Relaxed structures: amorphous Be2Ga2O5 on GaN

The learned potential PET-MAD made the insulator by melting and quenching. DFT then relaxed each cell, the stacks only partly.

A periodic stack with two interfaces, and hydrogen caps where the channel is cut (Be32Ga152H18N120O89), relaxed in r2SCAN:
411
Lattice="9.5674 5.5237 0 -9.5674 5.5237 0 0 0 46.7239" pbc="T T T"
Ga -1.612 2.722 0.023
Ga -3.208 5.494 0.026
Ga 9.493 5.481 0.001
Ga 0.025 5.554 0.038
Ga 3.21 5.595 0.029
Ga -1.599 8.272 0.029
Ga -4.773 2.772 0.093
Ga -6.409 5.525 0.06
Ga 1.654 8.318 0.062
N 3.123 1.893 0.537
N 0.001 1.828 0.564
N 4.75 4.529 0.599
N -1.585 4.58 0.604
N 1.617 4.63 0.606
N -3.189 7.333 0.639
N 6.382 7.308 0.643
N 0.025 7.401 0.648
N -8.025 4.644 0.654
N -4.797 4.61 0.707
N 3.216 7.387 0.75
N -1.641 10.096 0.676
Ga 3.177 1.864 2.534
Ga 0.011 1.841 2.557
Ga -7.982 4.611 2.602
Ga -4.786 4.604 2.625
Ga -1.596 4.601 2.587
Ga 1.604 4.6 2.568
Ga 4.778 4.587 2.565
Ga 7.964 4.6 2.607
Ga -3.194 7.364 2.589
Ga 0.004 7.374 2.598
Ga 3.192 7.366 2.645
Ga 6.379 7.352 2.598
N 0 0 3.237
N -4.784 2.762 3.237
N -1.595 2.762 3.237
N 1.595 2.762 3.237
N 4.784 2.762 3.237
N -6.378 5.524 3.237
N -3.189 5.524 3.237
N 0 5.524 3.237
N 3.189 5.524 3.237
N 6.378 5.524 3.237
N -1.595 8.286 3.237
N 1.595 8.286 3.237
Ga 0 0 5.194
Ga -4.784 2.762 5.194
Ga -1.595 2.762 5.194
Ga 1.595 2.762 5.194
Ga 4.784 2.762 5.194
Ga -6.378 5.524 5.194
Ga -3.189 5.524 5.194
Ga 0 5.524 5.194
Ga 3.189 5.524 5.194
Ga 6.378 5.524 5.194
Ga -1.595 8.286 5.194
Ga 1.595 8.286 5.194
N -3.189 1.841 5.835
N 0 1.841 5.835
N 3.189 1.841 5.835
N -7.973 4.603 5.835
N -4.784 4.603 5.835
N -1.595 4.603 5.835
N 1.595 4.603 5.835
N 4.784 4.603 5.835
N 7.973 4.603 5.835
N -3.189 7.365 5.835
N 0 7.365 5.835
N 3.189 7.365 5.835
Ga -3.189 1.841 7.791
Ga 0 1.841 7.791
Ga 3.189 1.841 7.791
Ga -7.973 4.603 7.791
Ga -4.784 4.603 7.791
Ga -1.595 4.603 7.791
Ga 1.595 4.603 7.791
Ga 4.784 4.603 7.791
Ga 7.973 4.603 7.791
Ga -3.189 7.365 7.791
Ga 0 7.365 7.791
Ga 3.189 7.365 7.791
N 0 0 8.432
N -4.784 2.762 8.432
N -1.595 2.762 8.432
N 1.595 2.762 8.432
N 4.784 2.762 8.432
N -6.378 5.524 8.432
N -3.189 5.524 8.432
N 0 5.524 8.432
N 3.189 5.524 8.432
N 6.378 5.524 8.432
N -1.595 8.286 8.432
N 1.595 8.286 8.432
Ga 0 0 10.389
Ga -4.784 2.762 10.389
Ga -1.595 2.762 10.389
Ga 1.595 2.762 10.389
Ga 4.784 2.762 10.389
Ga -6.378 5.524 10.389
Ga -3.189 5.524 10.389
Ga 0 5.524 10.389
Ga 3.189 5.524 10.389
Ga 6.378 5.524 10.389
Ga -1.595 8.286 10.389
Ga 1.595 8.286 10.389
N -3.189 1.841 11.029
N 0 1.841 11.029
N 3.189 1.841 11.029
N -7.973 4.603 11.029
N -4.784 4.603 11.029
N -1.595 4.603 11.029
N 1.595 4.603 11.029
N 4.784 4.603 11.029
N 7.973 4.603 11.029
N -3.189 7.365 11.029
N 0 7.365 11.029
N 3.189 7.365 11.029
H -3.189 1.841 12.049
H 0 1.841 12.049
H 3.189 1.841 12.049
H -7.973 4.603 12.049
H -1.595 4.603 12.049
H 4.784 4.603 12.049
H -3.189 7.365 12.049
H 0 7.365 12.049
H 3.189 7.365 12.049
H -3.189 1.841 16.009
H 0 1.841 16.009
H 3.189 1.841 16.009
H -7.973 4.603 16.009
H -1.595 4.603 16.009
H 4.784 4.603 16.009
H -3.189 7.365 16.009
H 0 7.365 16.009
H 3.189 7.365 16.009
N -3.189 1.841 17.029
N 0 1.841 17.029
N 3.189 1.841 17.029
N -7.973 4.603 17.029
N -4.784 4.603 17.029
N -1.595 4.603 17.029
N 1.595 4.603 17.029
N 4.784 4.603 17.029
N 7.973 4.603 17.029
N -3.189 7.365 17.029
N 0 7.365 17.029
N 3.189 7.365 17.029
Ga 0 0 17.669
Ga -4.784 2.762 17.669
Ga -1.595 2.762 17.669
Ga 1.595 2.762 17.669
Ga 4.784 2.762 17.669
Ga -6.378 5.524 17.669
Ga -3.189 5.524 17.669
Ga 0 5.524 17.669
Ga 3.189 5.524 17.669
Ga 6.378 5.524 17.669
Ga -1.595 8.286 17.669
Ga 1.595 8.286 17.669
N 0 0 19.626
N -4.784 2.762 19.626
N -1.595 2.762 19.626
N 1.595 2.762 19.626
N 4.784 2.762 19.626
N -6.378 5.524 19.626
N -3.189 5.524 19.626
N 0 5.524 19.626
N 3.189 5.524 19.626
N 6.378 5.524 19.626
N -1.595 8.286 19.626
N 1.595 8.286 19.626
Ga -3.189 1.841 20.266
Ga 0 1.841 20.266
Ga 3.189 1.841 20.266
Ga -7.973 4.603 20.266
Ga -4.784 4.603 20.266
Ga -1.595 4.603 20.266
Ga 1.595 4.603 20.266
Ga 4.784 4.603 20.266
Ga 7.973 4.603 20.266
Ga -3.189 7.365 20.266
Ga 0 7.365 20.266
Ga 3.189 7.365 20.266
N -3.189 1.841 22.223
N 0 1.841 22.223
N 3.189 1.841 22.223
N -7.973 4.603 22.223
N -4.784 4.603 22.223
N -1.595 4.603 22.223
N 1.595 4.603 22.223
N 4.784 4.603 22.223
N 7.973 4.603 22.223
N -3.189 7.365 22.223
N 0 7.365 22.223
N 3.189 7.365 22.223
Ga 0 0 22.863
Ga -4.784 2.762 22.863
Ga -1.595 2.762 22.863
Ga 1.595 2.762 22.863
Ga 4.784 2.762 22.863
Ga -6.378 5.524 22.863
Ga -3.189 5.524 22.863
Ga 0 5.524 22.863
Ga 3.189 5.524 22.863
Ga 6.378 5.524 22.863
Ga -1.595 8.286 22.863
Ga 1.595 8.286 22.863
N 0 0 24.82
N -4.784 2.762 24.82
N -1.595 2.762 24.82
N 1.595 2.762 24.82
N 4.784 2.762 24.82
N -6.378 5.524 24.82
N -3.189 5.524 24.82
N 0 5.524 24.82
N 3.189 5.524 24.82
N 6.378 5.524 24.82
N -1.595 8.286 24.82
N 1.595 8.286 24.82
Ga 0 7.357 25.434
Ga 3.191 7.362 25.418
Ga 0.01 1.841 25.498
Ga -3.188 1.853 25.482
Ga 3.18 1.856 25.484
Ga -7.956 4.616 25.492
Ga -4.795 4.612 25.473
Ga -1.593 4.597 25.457
Ga 1.596 4.595 25.49
Ga 4.791 4.607 25.466
Ga -3.189 7.354 25.479
Ga -1.592 10.123 25.475
N 0.018 7.343 27.343
N 3.199 7.35 27.325
N 3.186 1.93 27.42
N -4.82 4.625 27.426
N -1.58 4.568 27.387
N 4.839 4.631 27.42
N -1.582 10.106 27.438
N 0.031 1.817 27.465
N -3.195 1.891 27.461
N -7.897 4.635 27.472
N 1.614 4.595 27.453
N -3.187 7.296 27.453
Ga 1.622 8.261 27.938
Ga -3.182 5.418 28.033
Ga 0.01 5.526 28.042
Ga 3.208 5.54 28.003
Ga -4.747 8.303 28.04
Ga 4.713 8.303 28.029
Ga -1.56 2.753 28.097
Ga 6.435 5.57 28.05
Ga -1.58 8.227 28.052
Ga 0.031 11.015 28.078
Ga 1.598 2.78 28.209
Ga -6.32 5.65 28.174
O -0.178 5.065 29.81
O 3.47 5.78 29.828
O -1.308 7.86 29.812
O 1.603 7.915 29.754
O 4.183 8.402 29.821
O 5.156 3.07 29.864
O -3.201 4.886 29.887
O -6.011 6.374 29.894
O 0.042 10.55 29.883
O -1.329 2.575 29.954
O 6.415 5.75 29.953
O 1.428 2.767 30.099
Be 2.957 7.33 30.382
Ga 4.884 4.778 30.497
Ga 0.114 8.686 30.513
Be -0.007 3.573 30.563
Be 2.51 1.833 30.91
Ga -1.639 5.476 30.889
Ga -4.429 3.888 30.994
Ga -4.488 6.927 31
Ga -2.346 1.528 31.074
Ga -9.284 5.611 31.618
O -2.71 6.753 31.651
O 2.818 7.29 31.948
O -3.772 2.365 31.978
O -0.778 4.154 31.976
O -7.701 6.359 31.979
O 3.822 2.326 32.079
O -4.849 5.256 32.098
O 0.267 9.362 32.21
O 4.944 5.045 32.326
O -1.207 0.873 32.384
Ga 4.428 6.805 32.711
Ga -6.308 5.783 33.1
Be 1.733 6.907 33.053
Be -2.587 6.879 33.179
Ga 4.613 3.503 33.377
O 1.458 5.449 33.41
O -7.014 4.219 33.687
Ga -0.224 4.686 33.696
Be 0.931 9.365 33.676
O -3.531 7.935 33.776
O 0.6 2.421 34.009
O -1.603 6.021 33.951
Ga -0.663 1.107 34.239
O 1.151 7.846 34.211
O 3.699 6.805 34.38
O 3.24 3.95 34.528
Be 2.597 5.439 34.57
O 0.153 10.485 34.658
O -6.047 6.6 34.824
Ga 2.2 2.455 34.906
Ga 2.96 8.49 34.938
Be -3.293 8.344 35.265
O 5.924 4.257 35.394
O -1.798 1.171 35.63
O -0.422 4.465 35.579
O -3.472 4.654 35.707
Be 0.819 7.342 35.739
Ga -1.854 5.764 35.89
O 1.925 5.998 35.986
Ga -4.693 6.038 36.088
Ga 6.468 5.634 36.314
O -3.25 7.189 36.255
O -5.645 3.583 36.374
O -0.547 7.085 36.383
O 1.445 8.8 36.533
Ga 0.127 10.186 36.487
O 1.706 2.697 36.636
Be -4.077 3.578 36.622
Ga 0.895 4.408 36.874
O 4.916 6.544 36.981
Ga 3.173 6.25 37.387
Be 0.585 2.015 37.466
Be 2.744 9.01 37.482
O -1.265 9.422 37.49
Be -0.83 7.939 37.611
O 0.609 0.487 37.703
O -4.951 5.643 37.895
O -3.298 3.062 37.969
O -1.884 5.168 37.988
O -0.19 3.23 38.091
Be 5.93 7.054 38.103
O 2.165 4.958 38.241
O 6.806 5.8 38.274
Be -1.732 3.559 38.409
O 3.017 7.741 38.404
Be 7.231 4.368 38.576
O -7.197 4.463 38.934
Ga -3.544 5.004 38.938
Be -8.364 5.493 39.042
O -0.522 7.46 39.021
Be -5.865 5.527 39.208
Be -1.272 6.058 39.199
Be 2.337 4.344 39.603
O -6.092 7.137 39.633
Be 2.438 8.479 39.576
O -3.06 8.889 39.621
Be -0.043 3.787 39.735
Be 0.531 6.817 39.911
Ga 4.745 2.959 39.978
O -1.588 3.494 40.077
O -2.582 6.156 40.127
Be 2.082 1.971 40.227
O 1.381 3.318 40.179
O -4.889 4.676 40.23
O -0.058 5.409 40.152
O 1.098 0.75 40.367
O 3.648 4.394 40.434
O 1.679 7.594 40.596
Ga -2.527 7.735 41.209
Ga -1.646 4.689 41.536
Be -4.516 4.584 41.713
O -4.372 7.798 41.701
Be -5.556 6.915 42.139
Ga 1.029 0.968 42.183
O 2.605 2.119 42.216
Ga 3.033 4.042 42.195
O -3.272 3.866 42.313
Ga 1.879 7.18 42.373
O -1.983 6.403 42.457
O -2.065 9.216 42.52
O 1.863 5.339 42.797
O -5.297 5.515 42.759
O 1.199 10.346 42.928
O -0.453 1.602 42.981
O -0.534 4.252 43.009
O 3.33 8.16 42.951
O 0.312 7.817 43.094
O 4.536 4.433 43.161
Ga -0.436 9.456 43.565
Be -0.323 2.961 43.801
Ga -6.772 4.333 43.752
Ga -3.478 9.015 43.765
Be 0.772 4.736 43.876
Ga -0.987 6.734 43.907
Ga -3.213 3.608 44.1
Be -1.164 1.078 44.22
Be 4.672 5.403 44.311
Be -4.736 6.113 44.375
Be 3.505 7.657 44.507
O 1.005 3.269 44.726
O -1.738 2.51 44.823
O -4.488 7.734 44.758
O 6.117 5.144 44.871
O -3.346 5.32 44.886
O 8.98 5.354 44.897
O -1.604 8.248 44.883
O -4.623 2.778 44.959
O -6.14 5.594 44.985
O 0.138 5.768 44.95
O 3.526 6.118 44.991
O 2.261 8.552 45.087
Ga 1.514 2.847 46.502
Ga -4.782 8.201 46.61
Ga 6.345 5.453 46.702

A periodic stack with two interfaces, and hydrogen caps where the channel is cut (Be32Ga152H18N120O89), relaxed in r2SCAN:
411
Lattice="9.5674 5.5237 0 -9.5674 5.5237 0 0 0 46.4273" pbc="T T T"
Ga -1.556 2.744 0.011
Ga 4.774 2.799 0.019
Ga -9.508 5.537 0.017
Ga 6.411 5.544 0.03
Ga 3.207 5.554 0.022
Ga 1.616 2.773 0.08
Ga -6.32 5.501 0.097
Ga -3.128 5.558 0.099
N -1.514 4.609 0.598
N 1.6 4.632 0.643
N -6.353 7.359 0.649
N 0.022 7.392 0.61
N 3.234 7.405 0.598
N -1.542 10.134 0.617
N -3.141 1.846 0.674
N 0.034 1.842 0.673
N -7.937 4.596 0.668
N -4.707 4.591 0.68
N 4.793 4.639 0.667
N -3.196 7.406 0.669
Ga -3.184 1.842 2.607
Ga 0.001 1.84 2.611
Ga -4.772 4.596 2.616
Ga -1.574 4.601 2.578
Ga 1.588 4.613 2.593
Ga 4.784 4.61 2.604
Ga -6.372 7.366 2.608
Ga -3.193 7.376 2.609
Ga 0.002 7.368 2.575
Ga 3.196 7.373 2.579
Ga -1.586 10.126 2.583
Ga 1.594 10.122 2.609
N 0 0 3.237
N -4.784 2.762 3.237
N -1.595 2.762 3.237
N 1.595 2.762 3.237
N 4.784 2.762 3.237
N -6.378 5.524 3.237
N -3.189 5.524 3.237
N 0 5.524 3.237
N 3.189 5.524 3.237
N 6.378 5.524 3.237
N -1.595 8.286 3.237
N 1.595 8.286 3.237
Ga 0 0 5.194
Ga -4.784 2.762 5.194
Ga -1.595 2.762 5.194
Ga 1.595 2.762 5.194
Ga 4.784 2.762 5.194
Ga -6.378 5.524 5.194
Ga -3.189 5.524 5.194
Ga 0 5.524 5.194
Ga 3.189 5.524 5.194
Ga 6.378 5.524 5.194
Ga -1.595 8.286 5.194
Ga 1.595 8.286 5.194
N -3.189 1.841 5.835
N 0 1.841 5.835
N 3.189 1.841 5.835
N -7.973 4.603 5.835
N -4.784 4.603 5.835
N -1.595 4.603 5.835
N 1.595 4.603 5.835
N 4.784 4.603 5.835
N 7.973 4.603 5.835
N -3.189 7.365 5.835
N 0 7.365 5.835
N 3.189 7.365 5.835
Ga -3.189 1.841 7.792
Ga 0 1.841 7.792
Ga 3.189 1.841 7.792
Ga -7.973 4.603 7.792
Ga -4.784 4.603 7.792
Ga -1.595 4.603 7.792
Ga 1.595 4.603 7.792
Ga 4.784 4.603 7.792
Ga 7.973 4.603 7.792
Ga -3.189 7.365 7.792
Ga 0 7.365 7.792
Ga 3.189 7.365 7.792
N 0 0 8.432
N -4.784 2.762 8.432
N -1.595 2.762 8.432
N 1.595 2.762 8.432
N 4.784 2.762 8.432
N -6.378 5.524 8.432
N -3.189 5.524 8.432
N 0 5.524 8.432
N 3.189 5.524 8.432
N 6.378 5.524 8.432
N -1.595 8.286 8.432
N 1.595 8.286 8.432
Ga 0 0 10.389
Ga -4.784 2.762 10.389
Ga -1.595 2.762 10.389
Ga 1.595 2.762 10.389
Ga 4.784 2.762 10.389
Ga -6.378 5.524 10.389
Ga -3.189 5.524 10.389
Ga 0 5.524 10.389
Ga 3.189 5.524 10.389
Ga 6.378 5.524 10.389
Ga -1.595 8.286 10.389
Ga 1.595 8.286 10.389
N -3.189 1.841 11.029
N 0 1.841 11.029
N 3.189 1.841 11.029
N -7.973 4.603 11.029
N -4.784 4.603 11.029
N -1.595 4.603 11.029
N 1.595 4.603 11.029
N 4.784 4.603 11.029
N 7.973 4.603 11.029
N -3.189 7.365 11.029
N 0 7.365 11.029
N 3.189 7.365 11.029
H -3.189 1.841 12.049
H 0 1.841 12.049
H 3.189 1.841 12.049
H -7.973 4.603 12.049
H -1.595 4.603 12.049
H 4.784 4.603 12.049
H -3.189 7.365 12.049
H 0 7.365 12.049
H 3.189 7.365 12.049
H -3.189 1.841 16.009
H 0 1.841 16.009
H 3.189 1.841 16.009
H -7.973 4.603 16.009
H -1.595 4.603 16.009
H 4.784 4.603 16.009
H -3.189 7.365 16.009
H 0 7.365 16.009
H 3.189 7.365 16.009
N -3.189 1.841 17.029
N 0 1.841 17.029
N 3.189 1.841 17.029
N -7.973 4.603 17.029
N -4.784 4.603 17.029
N -1.595 4.603 17.029
N 1.595 4.603 17.029
N 4.784 4.603 17.029
N 7.973 4.603 17.029
N -3.189 7.365 17.029
N 0 7.365 17.029
N 3.189 7.365 17.029
Ga 0 0 17.669
Ga -4.784 2.762 17.669
Ga -1.595 2.762 17.669
Ga 1.595 2.762 17.669
Ga 4.784 2.762 17.669
Ga -6.378 5.524 17.669
Ga -3.189 5.524 17.669
Ga 0 5.524 17.669
Ga 3.189 5.524 17.669
Ga 6.378 5.524 17.669
Ga -1.595 8.286 17.669
Ga 1.595 8.286 17.669
N 0 0 19.626
N -4.784 2.762 19.626
N -1.595 2.762 19.626
N 1.595 2.762 19.626
N 4.784 2.762 19.626
N -6.378 5.524 19.626
N -3.189 5.524 19.626
N 0 5.524 19.626
N 3.189 5.524 19.626
N 6.378 5.524 19.626
N -1.595 8.286 19.626
N 1.595 8.286 19.626
Ga -3.189 1.841 20.266
Ga 0 1.841 20.266
Ga 3.189 1.841 20.266
Ga -7.973 4.603 20.266
Ga -4.784 4.603 20.266
Ga -1.595 4.603 20.266
Ga 1.595 4.603 20.266
Ga 4.784 4.603 20.266
Ga 7.973 4.603 20.266
Ga -3.189 7.365 20.266
Ga 0 7.365 20.266
Ga 3.189 7.365 20.266
N -3.189 1.841 22.223
N 0 1.841 22.223
N 3.189 1.841 22.223
N -7.973 4.603 22.223
N -4.784 4.603 22.223
N -1.595 4.603 22.223
N 1.595 4.603 22.223
N 4.784 4.603 22.223
N 7.973 4.603 22.223
N -3.189 7.365 22.223
N 0 7.365 22.223
N 3.189 7.365 22.223
Ga 0 0 22.863
Ga -4.784 2.762 22.863
Ga -1.595 2.762 22.863
Ga 1.595 2.762 22.863
Ga 4.784 2.762 22.863
Ga -6.378 5.524 22.863
Ga -3.189 5.524 22.863
Ga 0 5.524 22.863
Ga 3.189 5.524 22.863
Ga 6.378 5.524 22.863
Ga -1.595 8.286 22.863
Ga 1.595 8.286 22.863
N 0 0 24.82
N -4.784 2.762 24.82
N -1.595 2.762 24.82
N 1.595 2.762 24.82
N 4.784 2.762 24.82
N -6.378 5.524 24.82
N -3.189 5.524 24.82
N 0 5.524 24.82
N 3.189 5.524 24.82
N 6.378 5.524 24.82
N -1.595 8.286 24.82
N 1.595 8.286 24.82
Ga -6.377 7.364 25.436
Ga -3.203 7.362 25.414
Ga -0.005 1.833 25.503
Ga -4.774 4.592 25.467
Ga -1.6 4.612 25.462
Ga 1.603 4.603 25.501
Ga 4.786 4.606 25.507
Ga 7.969 4.625 25.474
Ga -0.007 7.355 25.452
Ga 3.19 7.361 25.483
Ga 6.361 7.361 25.476
Ga 1.579 10.125 25.472
N -3.254 7.368 27.306
N -4.773 4.571 27.415
N -1.635 4.628 27.394
N 7.949 4.652 27.407
N -6.398 7.326 27.351
N -0.073 7.322 27.398
N 3.148 7.355 27.419
N 6.306 7.356 27.414
N 1.544 10.102 27.426
N -0.048 1.827 27.492
N 1.603 4.577 27.473
N 4.772 4.6 27.477
Ga -6.391 5.486 27.94
Ga -1.67 8.299 27.899
Ga -1.676 2.785 27.986
Ga -3.233 5.588 28.024
Ga 1.507 8.226 28.001
Ga -4.827 8.259 28.024
Ga 1.606 2.706 28.059
Ga -0.014 5.486 28.073
Ga 6.354 5.542 28.139
Ga 4.737 8.271 28.128
Ga 3.181 5.537 28.159
Ga -0.028 11.012 28.177
O -2.213 8.482 29.615
O 1.871 2.271 29.827
O -2.128 3.045 29.771
O -6.279 5.267 29.78
O -4.851 7.871 29.835
O 1.413 8.169 29.832
O -0.16 5.223 29.879
O -3.083 5.95 29.888
O 3.367 5.627 29.978
O 6.411 5.871 30.013
O 4.39 8.213 29.992
O -0.241 10.734 30.023
Be -3.352 7.597 30.334
Ga -1.871 4.732 30.483
Ga 2.846 9.16 30.499
Ga -6.23 6.916 30.726
Ga -1.739 9.743 30.857
Be 1.032 2.847 31.001
Ga -1.994 1.64 31.059
Ga 4.762 6.611 31.085
Be 2.97 4.741 31.185
Be 0.846 7.793 31.322
Be 0.424 5.138 31.43
O -0.226 2.111 31.49
O 1.629 4.103 31.581
Ga 0.344 0.373 31.799
O -3.068 8.398 31.828
O -0.545 8.514 31.914
O -7.433 6.127 31.966
O -1.168 4.771 32.139
O 4.306 4.753 32.062
O 0.89 6.435 32.098
O 1.939 8.865 32.128
O -3.367 2.068 32.169
O 7.911 5.542 32.165
O -5.28 7.108 32.422
O 3.727 7.103 32.628
Be -1.822 7.868 32.565
Ga 4.993 3.204 32.905
Be 3.22 8.488 32.964
Be 0.519 9.011 33.099
O -5.613 4.175 33.488
Ga -6.28 5.97 33.513
O 0.258 10.507 33.496
Ga -1.829 5.179 33.79
Be 8.229 5.325 33.831
O -2.045 7.024 33.811
Ga 4.005 5.68 33.854
Ga 0.873 6.325 33.931
Ga -2.961 2.054 33.998
O -3.074 3.931 34.318
O 0.596 8.079 34.33
Be -4.475 4.574 34.446
O 4.334 3.904 34.458
O -2.142 9.626 34.517
O -1.483 1.192 34.685
O -0.273 5.057 34.802
Be -8.574 5.177 34.842
O 2.422 5.968 34.76
O 5.447 6.371 34.845
O -7.368 6.069 34.939
Be -1.767 8.144 34.943
O -4.752 5.898 35.119
Ga 6.465 5.051 35.875
Be 0.416 8.332 35.926
O 0.462 9.928 36.043
Be 4.064 3.785 36.08
O -1.086 7.721 36.238
Be 2.429 6.185 36.299
Ga -5.942 6.34 36.428
Be -1.298 1.567 36.456
O 3.068 2.601 36.453
Ga -0.671 4.526 36.544
O -1.833 3.081 36.737
O 5.575 3.632 36.667
O 1.518 7.368 36.822
O 3.41 5.162 36.883
O 0.268 1.401 36.976
Be -8.661 5.497 36.969
O 7.323 6.019 37.195
O -2.071 5.459 37.337
Be -1.853 6.993 37.329
Ga 1.527 2.657 37.443
Be -2.858 4.059 37.431
O -7.196 5.37 37.507
O 0.759 4.312 37.665
Be -3.859 8.318 38.013
O -4.271 4.003 38.107
O -4.805 6.759 38.104
O -2.415 7.877 38.464
Ga 3.916 5.06 38.634
Ga 1.101 7.774 38.56
Be 6.838 6.228 38.723
Be -1.597 9.097 38.735
O 5.162 6.425 38.751
Be 3.895 2.318 38.908
O -0.062 9.148 38.882
Be -4.424 5.425 39.045
Ga 4.548 8.148 39.023
O 2.382 2.25 39.075
O 4.764 3.522 39.123
Be 0.836 4.931 39.183
Ga -7.295 5.925 39.225
O 0.063 6.394 39.238
O 7.507 4.869 39.546
O 2.677 8.044 39.473
O 2.371 5.179 39.708
O -2.375 1.937 39.855
O 0.653 0.388 39.978
O -5.785 5.337 40.04
Be -0.324 10.25 39.955
O -3.142 5.267 40.062
Ga -1.407 5.792 40.119
O -0.274 4.23 40.259
Ga -1.06 2.729 40.863
Be 3.107 7.578 40.903
O 4.604 7.966 40.942
Be -3.439 2.064 41.094
Be 2.365 5.171 41.233
Ga 7.22 4.801 41.38
Be -5.954 5.204 41.518
Be -8.975 5.773 41.527
Be -3.172 4.872 41.593
O -0.512 10.135 41.634
O 2.233 6.689 41.926
O -1.878 5.942 42.041
O 0.019 1.713 42.083
O -2.615 3.265 42.077
O 6.396 6.326 42.102
O 2.528 4.006 42.157
O -7.441 5.225 42.164
O -3.276 8.987 42.157
O -4.62 5.094 42.288
Ga -2.927 1.878 43.549
Ga -1.698 6.514 43.697
Ga 1.697 6.642 43.655
Ga 0.223 1.882 43.837
Ga 3.026 3.797 43.791
Ga -7.751 4.603 43.813
Ga 6.247 3.839 43.86
Ga -4.506 4.616 43.972
O 0.032 5.997 44.446
O 1.659 8.368 44.497
O -1.409 2.371 44.614
O 1.62 2.81 44.649
O -4.274 2.854 44.569
O 4.605 3.145 44.607
O 2.889 5.541 44.621
O 6.427 5.537 44.635
O -9.064 5.676 44.625
O -1.945 8.187 44.585
O -6.161 5.101 44.729
O -3.062 5.566 44.682
Ga 0.052 5.569 46.323
Ga -4.697 2.758 46.413
Ga -1.591 8.296 46.414
Ga 1.624 8.31 46.408
